Relaxed structures from a DFT study of the Al adatom on Li-terminated L12 Al3Li(100)

They can include metastable forms and reference structures, such as a clean host or a free molecule. Learned potentials proposed many of the starting structures, and made any amorphous part.

A slab (Al113Li48), relaxed in r2SCAN with the first 64 atoms held:
161
Lattice="16.0039 0 0 0 16.0039 0 0 0 23" pbc="T T F"
Li 0 0 6.5
Li 4.001 0 6.5
Li 8.002 0 6.5
Li 12.003 0 6.5
Al 2.001 2.001 6.5
Al 6.002 2.001 6.5
Al 10.002 2.001 6.5
Al 14.003 2.001 6.5
Li 0 4.001 6.5
Li 4.001 4.001 6.5
Li 8.002 4.001 6.5
Li 12.003 4.001 6.5
Al 2.001 6.002 6.5
Al 6.002 6.002 6.5
Al 10.002 6.002 6.5
Al 14.003 6.002 6.5
Li 0 8.002 6.5
Li 4.001 8.002 6.5
Li 8.002 8.002 6.5
Li 12.003 8.002 6.5
Al 2.001 10.002 6.5
Al 6.002 10.002 6.5
Al 10.002 10.002 6.5
Al 14.003 10.002 6.5
Li 0 12.003 6.5
Li 4.001 12.003 6.5
Li 8.002 12.003 6.5
Li 12.003 12.003 6.5
Al 2.001 14.003 6.5
Al 6.002 14.003 6.5
Al 10.002 14.003 6.5
Al 14.003 14.003 6.5
Al 2.001 0 8.501
Al 6.002 0 8.501
Al 10.002 0 8.501
Al 14.003 0 8.501
Al 0 2.001 8.501
Al 4.001 2.001 8.501
Al 8.002 2.001 8.501
Al 12.003 2.001 8.501
Al 2.001 4.001 8.501
Al 6.002 4.001 8.501
Al 10.002 4.001 8.501
Al 14.003 4.001 8.501
Al 0 6.002 8.501
Al 4.001 6.002 8.501
Al 8.002 6.002 8.501
Al 12.003 6.002 8.501
Al 2.001 8.002 8.501
Al 6.002 8.002 8.501
Al 10.002 8.002 8.501
Al 14.003 8.002 8.501
Al 0 10.002 8.501
Al 4.001 10.002 8.501
Al 8.002 10.002 8.501
Al 12.003 10.002 8.501
Al 2.001 12.003 8.501
Al 6.002 12.003 8.501
Al 10.002 12.003 8.501
Al 14.003 12.003 8.501
Al 0 14.003 8.501
Al 4.001 14.003 8.501
Al 8.002 14.003 8.501
Al 12.003 14.003 8.501
Li 0.006 0.001 10.516
Li 11.997 0.001 10.517
Al 14.004 2.014 10.545
Li 0.006 4 10.52
Li 4.006 4.001 10.523
Li 7.997 4.001 10.523
Li 11.997 3.999 10.52
Li 0.003 8.003 10.523
Li 4.003 8.005 10.522
Li 8 8.005 10.522
Li 12 8.003 10.523
Li 0.008 11.999 10.513
Li 3.997 12 10.53
Li 8.006 12 10.53
Li 11.996 11.999 10.513
Li 3.999 15.997 10.524
Li 8.004 15.998 10.524
Al 2.006 2 10.565
Al 6.001 1.994 10.564
Al 9.997 2 10.565
Al 2.006 6 10.562
Al 6.001 6.004 10.566
Al 9.997 6 10.562
Al 14.003 5.995 10.552
Al 1.998 10.009 10.575
Al 6.002 10.006 10.568
Al 10.005 10.009 10.575
Al 14.003 9.997 10.559
Al 2.003 13.992 10.571
Al 6.002 13.997 10.562
Al 10 13.992 10.57
Al 14.003 14.002 10.557
Al 14.003 0.024 12.533
Al 14.003 12 12.533
Al 0 1.989 12.596
Al 3.999 1.992 12.587
Al 8.004 1.993 12.587
Al 12.003 1.99 12.596
Al 2.003 3.995 12.586
Al 6.001 3.999 12.578
Al 10 3.995 12.586
Al 14.003 3.997 12.592
Al 0.006 5.993 12.574
Al 4.003 6.003 12.585
Al 8 6.003 12.585
Al 11.997 5.993 12.574
Al 2.003 8.004 12.581
Al 6.002 8.006 12.587
Al 10 8.004 12.581
Al 14.003 7.989 12.579
Al 3.993 10.007 12.591
Al 8.01 10.006 12.591
Al 12.008 10.021 12.605
Al 15.999 10.021 12.605
Al 6.002 11.999 12.594
Al 0.007 13.992 12.563
Al 3.994 13.995 12.599
Al 8.01 13.996 12.599
Al 11.996 13.993 12.562
Al 1.988 15.994 12.603
Al 6.002 15.997 12.586
Al 10.015 15.995 12.602
Al 1.957 12.002 12.652
Al 10.047 12.002 12.652
Al 4.004 0 14.426
Al 7.999 -0.001 14.426
Al 0.01 4.005 14.421
Al 4.006 3.995 14.415
Al 7.997 3.996 14.415
Al 11.993 4.005 14.421
Al 0.014 7.979 14.411
Al 3.993 8.008 14.421
Al 8.011 8.008 14.421
Al 11.989 7.979 14.411
Al 4.01 11.992 14.435
Al 7.994 11.992 14.435
Al 12.121 12.034 14.519
Al 15.886 12.034 14.519
Al 12.03 15.986 14.457
Al 15.976 15.985 14.457
Al 14.003 14.105 14.55
Li 14.004 9.886 14.742
Li 1.994 1.991 14.863
Li 6.002 1.995 14.859
Li 10.008 1.991 14.863
Li 14.004 2.039 14.853
Li 2.013 5.994 14.858
Li 6.002 6.01 14.851
Li 9.99 5.994 14.858
Li 14.004 5.997 14.857
Li 1.971 10.018 14.873
Li 6.002 9.992 14.866
Li 10.032 10.018 14.873
Li 2.028 13.994 14.856
Li 6.002 14 14.87
Li 9.976 13.995 14.855
Li 14.005 12.314 16.61

A slab (Al113Li48), relaxed in r2SCAN with the first 64 atoms held:
161
Lattice="16.0039 0 0 0 16.0039 0 0 0 23" pbc="T T F"
Li 0 0 6.5
Li 4.001 0 6.5
Li 8.002 0 6.5
Li 12.003 0 6.5
Al 2.001 2.001 6.5
Al 6.002 2.001 6.5
Al 10.002 2.001 6.5
Al 14.003 2.001 6.5
Li 0 4.001 6.5
Li 4.001 4.001 6.5
Li 8.002 4.001 6.5
Li 12.003 4.001 6.5
Al 2.001 6.002 6.5
Al 6.002 6.002 6.5
Al 10.002 6.002 6.5
Al 14.003 6.002 6.5
Li 0 8.002 6.5
Li 4.001 8.002 6.5
Li 8.002 8.002 6.5
Li 12.003 8.002 6.5
Al 2.001 10.002 6.5
Al 6.002 10.002 6.5
Al 10.002 10.002 6.5
Al 14.003 10.002 6.5
Li 0 12.003 6.5
Li 4.001 12.003 6.5
Li 8.002 12.003 6.5
Li 12.003 12.003 6.5
Al 2.001 14.003 6.5
Al 6.002 14.003 6.5
Al 10.002 14.003 6.5
Al 14.003 14.003 6.5
Al 2.001 0 8.501
Al 6.002 0 8.501
Al 10.002 0 8.501
Al 14.003 0 8.501
Al 0 2.001 8.501
Al 4.001 2.001 8.501
Al 8.002 2.001 8.501
Al 12.003 2.001 8.501
Al 2.001 4.001 8.501
Al 6.002 4.001 8.501
Al 10.002 4.001 8.501
Al 14.003 4.001 8.501
Al 0 6.002 8.501
Al 4.001 6.002 8.501
Al 8.002 6.002 8.501
Al 12.003 6.002 8.501
Al 2.001 8.002 8.501
Al 6.002 8.002 8.501
Al 10.002 8.002 8.501
Al 14.003 8.002 8.501
Al 0 10.002 8.501
Al 4.001 10.002 8.501
Al 8.002 10.002 8.501
Al 12.003 10.002 8.501
Al 2.001 12.003 8.501
Al 6.002 12.003 8.501
Al 10.002 12.003 8.501
Al 14.003 12.003 8.501
Al 0 14.003 8.501
Al 4.001 14.003 8.501
Al 8.002 14.003 8.501
Al 12.003 14.003 8.501
Li 4.001 0 10.463
Li 12.003 0 10.542
Li 15.986 0.014 10.5
Al 6.026 2.024 10.491
Li 3.987 4.019 10.501
Li 8.043 4.041 10.486
Li 12.015 3.997 10.532
Li 0.004 7.99 10.532
Li 4.001 8.002 10.542
Li 7.998 8.014 10.532
Li 12.002 8.002 10.532
Li 4.015 11.985 10.501
Li 11.992 12.007 10.532
Li 15.963 11.962 10.486
Al 1.977 13.979 10.491
Li 8.02 15.99 10.501
Al 1.988 2.013 10.577
Al 10.019 2.002 10.569
Al 14.02 1.987 10.587
Li 0.013 3.988 10.55
Al 2.014 5.985 10.586
Al 6.003 6.018 10.569
Al 10.012 6.011 10.586
Al 14.017 5.987 10.566
Al 1.999 9.986 10.569
Al 5.988 10.018 10.587
Al 9.988 10.017 10.566
Al 13.993 9.992 10.586
Li 7.988 12.016 10.551
Al 6.014 13.991 10.577
Al 9.986 14.017 10.587
Al 13.987 14.002 10.57
Al 5.972 0.031 12.451
Al 4.032 1.971 12.45
Al 8.021 2.032 12.466
Al 6.033 4.019 12.466
Al 1.969 11.984 12.466
Al 3.97 14.033 12.451
Al 15.986 13.971 12.466
Al 2.03 15.973 12.45
Al 12.025 1.996 12.59
Al 10.015 4.004 12.599
Al 14.039 3.965 12.608
Al 0.036 5.966 12.607
Al 8.006 6.014 12.599
Al 12.022 5.995 12.597
Al 2.005 7.98 12.59
Al 5.998 8.024 12.59
Al 9.996 8.021 12.598
Al 14.009 7.983 12.597
Al 7.965 10.038 12.608
Al 11.984 10.009 12.597
Al 16 9.989 12.598
Al 9.966 12.039 12.608
Al 13.991 11.999 12.599
Al 11.981 14.007 12.59
Al 9.933 0.033 12.659
Al 0.056 1.899 12.678
Al 2.102 3.945 12.678
Al 4.034 5.931 12.659
Al 3.968 10.072 12.659
Al 5.9 12.059 12.678
Al 7.947 14.105 12.678
Al 14.074 15.971 12.659
Al 12.003 0 14.416
Al 7.94 3.938 14.379
Al 0.043 3.958 14.436
Al 12.043 3.974 14.428
Al 0.026 7.962 14.428
Al 4.001 8.002 14.416
Al 7.975 8.041 14.429
Al 12.003 8.002 14.425
Al 7.959 12.046 14.436
Al 11.963 12.029 14.429
Al 0.062 12.064 14.379
Al 7.678 0.355 14.54
Al 4.356 3.677 14.539
Al 3.646 12.327 14.539
Al 0.323 15.651 14.537
Al 4.94 0.939 14.79
Li 2.097 1.904 14.827
Li 9.993 2.019 14.848
Li 6.02 5.992 14.849
Li 9.987 5.985 14.84
Li 1.981 10.012 14.847
Li 14.019 10.017 14.841
Li 5.904 14.101 14.827
Al 3.062 15.065 14.791
Li 14.128 1.874 14.878
Li 2.127 5.876 14.878
Li 14.023 5.982 14.861
Li 9.983 10.022 14.862
Li 5.875 10.126 14.878
Li 14.013 13.984 14.85
Li 9.878 14.13 14.878
Li 6.578 2.579 16.26
Li 1.421 13.428 16.257
